Relaxed structures: I-42d CuBSe2(110) on R-3m RbTmS2(10-14)

3 cells of CuBSe2(110) on 3 of RbTmS2(10-14), with [001] along [3-2-1-1]; the film is strained by +1.0% and −2.5% in the plane and +0.2% along its normal. The learned potential PET-MAD placed the film on the substrate, for up to three pairs of terminations. DFT then relaxed up to 6 Å on each side of the interface, with the rest of the substrate held and the rest of the film rigid, and the same atoms of each slab alone.

The interface (30 B, 30 Cu, 21 Rb, 42 S, 60 Se and 21 Tm atoms), relaxed in r2SCAN+rVV10:
204
Lattice="3.9817 8.8867 0 -7.9634 8.8867 0 0 0 51.84" pbc="T T F"
Rb -3.977 6.901 6.549
Rb 0.005 6.901 6.549
Rb -3.977 15.787 6.549
S -5.971 9.548 6.606
S -1.989 9.548 6.606
S 1.992 9.548 6.606
S -1.991 4.309 7.04
S -5.973 13.196 7.04
S -1.991 13.196 7.04
Tm 0 2.396 7.053
Tm -3.982 11.283 7.053
Tm 0 11.283 7.053
S 0 2.485 9.701
S -3.982 11.372 9.701
S 0 11.372 9.701
Tm -1.992 4.403 9.806
Rb -5.971 8.766 9.799
Rb -1.989 8.766 9.799
Rb 1.993 8.766 9.799
Tm -5.973 13.29 9.806
Tm -1.992 13.29 9.806
S -3.982 6.242 10.016
S -0.001 6.242 10.016
S -3.982 15.129 10.016
S -1.991 4.356 12.592
S -5.973 13.243 12.592
S -1.991 13.243 12.592
Rb 0 1.751 12.824
Tm -3.982 6.194 12.824
Tm 0 6.194 12.824
Rb -3.982 10.637 12.824
Rb 0 10.637 12.824
Tm -3.982 15.081 12.824
S -5.973 8.032 13.056
S -1.991 8.032 13.056
S 1.991 8.032 13.056
S -3.982 6.14 15.543
S 0 6.14 15.543
S -3.982 15.027 15.543
Rb -1.991 3.535 15.775
Tm -5.973 7.978 15.775
Tm -1.991 7.978 15.775
Tm 1.991 7.978 15.775
Rb -5.973 12.421 15.775
Rb -1.991 12.421 15.775
S 0 0.929 16.007
S -3.982 9.816 16.007
S 0 9.816 16.007
S -5.973 7.924 18.494
S -1.991 7.924 18.494
S 1.991 7.924 18.494
Tm 0 0.875 18.726
Rb -3.982 5.319 18.726
Rb 0 5.319 18.726
Tm -3.982 9.762 18.726
Tm 0 9.762 18.726
Rb -3.982 14.205 18.726
S -1.991 2.713 18.958
S -5.973 11.6 18.958
S -1.991 11.6 18.958
S -0.011 0.845 21.456
S -3.989 9.732 21.455
S 0.011 9.729 21.472
Tm -1.995 11.523 21.625
Tm -1.991 2.668 21.71
Rb -5.951 7.167 21.703
Tm -5.977 11.536 21.676
Rb -2.004 7.213 21.844
Rb 1.972 7.164 21.815
S -4.007 13.42 21.848
S -3.963 4.535 21.895
S -0.001 4.548 21.977
S -2.02 11.49 24.267
S -2.023 2.693 24.433
S -5.939 11.49 24.38
Tm -0.134 13.298 24.501
Tm -3.935 13.368 24.452
Tm 0.107 4.354 24.645
Rb 3.886 8.949 24.683
S -1.98 15.093 24.758
S -1.963 6.284 25.113
S 2.078 6.156 25.176
Rb 0.081 8.951 25.381
Rb -4.007 9.127 25.439
B -1.841 5.789 26.878
Cu 2.135 5.417 27.356
Se -1.459 11.207 27.366
Se -0.355 4.744 27.512
Se -6.825 8.113 27.5
Se -3.585 6.042 27.83
Se -4.512 12.234 28.041
Se 2.164 9.317 28.068
Cu 0.636 11.066 28.279
Cu -4.741 8.031 28.423
B 0.153 0.567 28.474
B -2.529 12.309 28.533
Se -0.625 8.092 29.399
Cu -1.751 10.232 29.51
Se 0.726 2.065 29.631
Cu -3.277 15.979 29.617
Se -2.001 13.891 29.665
Cu -0.565 4.072 29.765
B -3.942 5.33 29.771
Se 2.354 6.554 29.801
B 1.31 8.403 29.773
B -5.232 11.33 29.764
Se -2.851 3.614 30.005
Se -4.078 9.593 29.96
Se -3.462 6.591 31.4
Se -4.872 12.518 31.442
Cu -1.145 7.073 31.473
Se 1.811 9.549 31.456
B 2.114 5.453 31.565
B -4.474 8.381 31.622
Cu 0.122 0.988 31.661
B 0.796 11.329 31.671
Cu -2.578 12.833 31.691
Se 0.09 5.065 31.787
Se -6.515 7.943 31.757
Se -1.221 10.927 31.799
Se -2.55 3.524 33.303
Se 2.759 6.486 33.303
Se -3.877 9.448 33.303
B -0.535 3.962 33.478
Cu -3.846 5.471 33.479
Cu 1.463 8.434 33.479
B -1.863 9.886 33.478
Cu -5.173 11.396 33.479
B -3.19 15.811 33.478
Se 0.479 2.169 33.655
Se -0.848 8.093 33.655
Se -2.175 14.018 33.655
Se -0.182 5.131 35.17
Se -6.819 8.093 35.17
Se -1.51 11.056 35.17
B 0.129 0.999 35.348
Cu 2.13 5.473 35.349
B -1.198 6.923 35.348
Cu -4.506 8.435 35.349
Cu 0.803 11.398 35.349
B -2.526 12.848 35.348
Se -3.213 6.485 35.522
Se 2.096 9.448 35.522
Se -4.54 12.41 35.522
Se 0.768 2.043 37.04
Se -0.559 7.967 37.04
Se -1.886 13.892 37.04
Cu -0.528 3.99 37.217
B -3.853 5.443 37.216
B 1.456 8.405 37.216
Cu -1.855 9.915 37.217
B -5.181 11.367 37.216
Cu -3.182 15.839 37.217
Se -2.839 3.65 37.392
Se 2.47 6.612 37.392
Se -4.166 9.575 37.392
Se -3.501 6.612 38.908
Se 1.808 9.574 38.908
Se -4.828 12.537 38.908
Cu 0.139 1.03 39.086
B 2.12 5.442 39.086
Cu -1.188 6.954 39.086
B -4.516 8.405 39.086
B 0.793 11.367 39.086
Cu -2.515 12.879 39.086
Se 0.105 5.004 39.26
Se -6.531 7.967 39.26
Se -1.222 10.929 39.26
Se -2.539 3.527 40.81
Se 2.769 6.489 40.81
Se -3.867 9.452 40.81
B -0.512 3.954 40.936
Cu -3.868 5.47 40.933
Cu 1.441 8.432 40.933
B -1.84 9.879 40.936
Cu -5.195 11.394 40.933
B -3.167 15.803 40.936
Se 0.459 2.144 41.119
Se -0.868 8.069 41.119
Se -2.196 13.993 41.119
Se -0.147 5.14 42.6
Se -6.783 8.102 42.6
Se -1.474 11.064 42.6
B 0.055 0.943 42.813
B -1.272 6.867 42.813
B -2.599 12.791 42.813
Se -3.312 6.514 42.998
Se 1.997 9.476 42.998
Se -4.639 12.439 42.998
Cu 2.15 5.774 43.091
Cu -4.487 8.736 43.091
Cu 0.822 11.698 43.091
B -3.849 4.946 44.168
B 1.46 7.908 44.168
B -5.176 10.87 44.168
Cu -0.699 3.642 44.27
Cu -2.026 9.566 44.27
Cu -3.353 15.491 44.27
Se 0.773 1.82 44.533
Se -0.554 7.745 44.533
Se -1.881 13.669 44.533
Se -2.782 3.762 45.248
Se 2.527 6.724 45.248
Se -4.109 9.686 45.248

The strained slab of I-42d CuBSe2(110) alone (30 B, 30 Cu and 60 Se atoms), relaxed in r2SCAN+rVV10:
120
Lattice="3.9817 8.8867 0 -7.9634 8.8867 0 0 0 32" pbc="T T F"
Se -0.121 5.259 7.011
Se -6.756 8.221 7.01
Se -1.447 11.184 7.01
Se -3.187 6.26 7.753
Se 2.123 9.223 7.754
Se -4.514 12.185 7.754
Cu 1.963 5.129 7.992
Cu -4.673 8.091 7.992
Cu 0.636 11.053 7.993
B 0.156 0.492 8.146
B -1.173 6.416 8.146
B -2.499 12.341 8.146
Cu -0.507 4.311 9.155
Cu -1.834 10.235 9.154
Cu -3.161 16.159 9.154
Se 0.684 2.091 9.283
Se -0.642 8.016 9.283
Se -1.969 13.94 9.283
B -3.916 5.405 9.479
B 1.393 8.368 9.479
B -5.244 11.329 9.479
Se -2.8 3.662 9.679
Se 2.509 6.624 9.679
Se -4.127 9.586 9.679
Se -3.502 6.59 11.167
Se 1.807 9.552 11.167
Se -4.83 12.515 11.167
Cu 0.135 1.017 11.34
B 2.154 5.436 11.344
Cu -1.192 6.942 11.34
B -4.482 8.398 11.344
B 0.827 11.36 11.344
Cu -2.52 12.866 11.339
Se 0.125 4.995 11.467
Se -6.511 7.958 11.466
Se -1.202 10.92 11.466
Se -2.539 3.524 13.022
Se 2.77 6.487 13.022
Se -3.867 9.449 13.022
B -0.525 3.962 13.198
Cu -3.835 5.472 13.199
Cu 1.474 8.434 13.199
B -1.852 9.887 13.198
Cu -5.163 11.397 13.199
B -3.179 15.811 13.198
Se 0.49 2.17 13.374
Se -0.837 8.094 13.374
Se -2.165 14.018 13.374
Se -0.172 5.132 14.89
Se -6.808 8.094 14.89
Se -1.499 11.056 14.89
B 0.139 1 15.068
Cu 2.14 5.474 15.068
B -1.188 6.924 15.068
Cu -4.496 8.436 15.068
Cu 0.813 11.398 15.068
B -2.515 12.849 15.068
Se -3.203 6.486 15.242
Se 2.106 9.448 15.242
Se -4.53 12.411 15.242
Se 0.779 2.043 16.76
Se -0.548 7.968 16.76
Se -1.876 13.892 16.76
Cu -0.517 3.991 16.936
B -3.843 5.443 16.935
B 1.466 8.406 16.935
Cu -1.844 9.915 16.936
B -5.17 11.368 16.935
Cu -3.172 15.84 16.936
Se -2.828 3.651 17.112
Se 2.481 6.613 17.112
Se -4.155 9.575 17.112
Se -3.49 6.613 18.628
Se 1.819 9.575 18.628
Se -4.817 12.537 18.628
Cu 0.15 1.03 18.806
B 2.13 5.443 18.805
Cu -1.178 6.955 18.806
B -4.506 8.405 18.805
B 0.803 11.367 18.805
Cu -2.505 12.879 18.806
Se 0.115 5.005 18.979
Se -6.521 7.967 18.979
Se -1.212 10.929 18.979
Se -2.529 3.528 20.53
Se 2.78 6.49 20.53
Se -3.856 9.452 20.53
B -0.502 3.955 20.656
Cu -3.857 5.47 20.652
Cu 1.452 8.432 20.652
B -1.829 9.879 20.656
Cu -5.185 11.395 20.652
B -3.156 15.804 20.656
Se 0.469 2.145 20.839
Se -0.858 8.07 20.839
Se -2.185 13.994 20.839
Se -0.137 5.14 22.32
Se -6.773 8.102 22.32
Se -1.464 11.065 22.32
B 0.066 0.943 22.532
B -1.262 6.867 22.532
B -2.589 12.792 22.532
Se -3.301 6.515 22.718
Se 2.008 9.477 22.718
Se -4.628 12.439 22.718
Cu 2.16 5.774 22.81
Cu -4.476 8.737 22.81
Cu 0.833 11.699 22.81
B -3.839 4.946 23.887
B 1.47 7.909 23.887
B -5.166 10.871 23.887
Cu -0.689 3.642 23.99
Cu -2.016 9.567 23.99
Cu -3.343 15.491 23.99
Se 0.783 1.821 24.252
Se -0.544 7.745 24.252
Se -1.871 13.67 24.252
Se -2.771 3.762 24.968
Se 2.537 6.725 24.968
Se -4.099 9.687 24.968
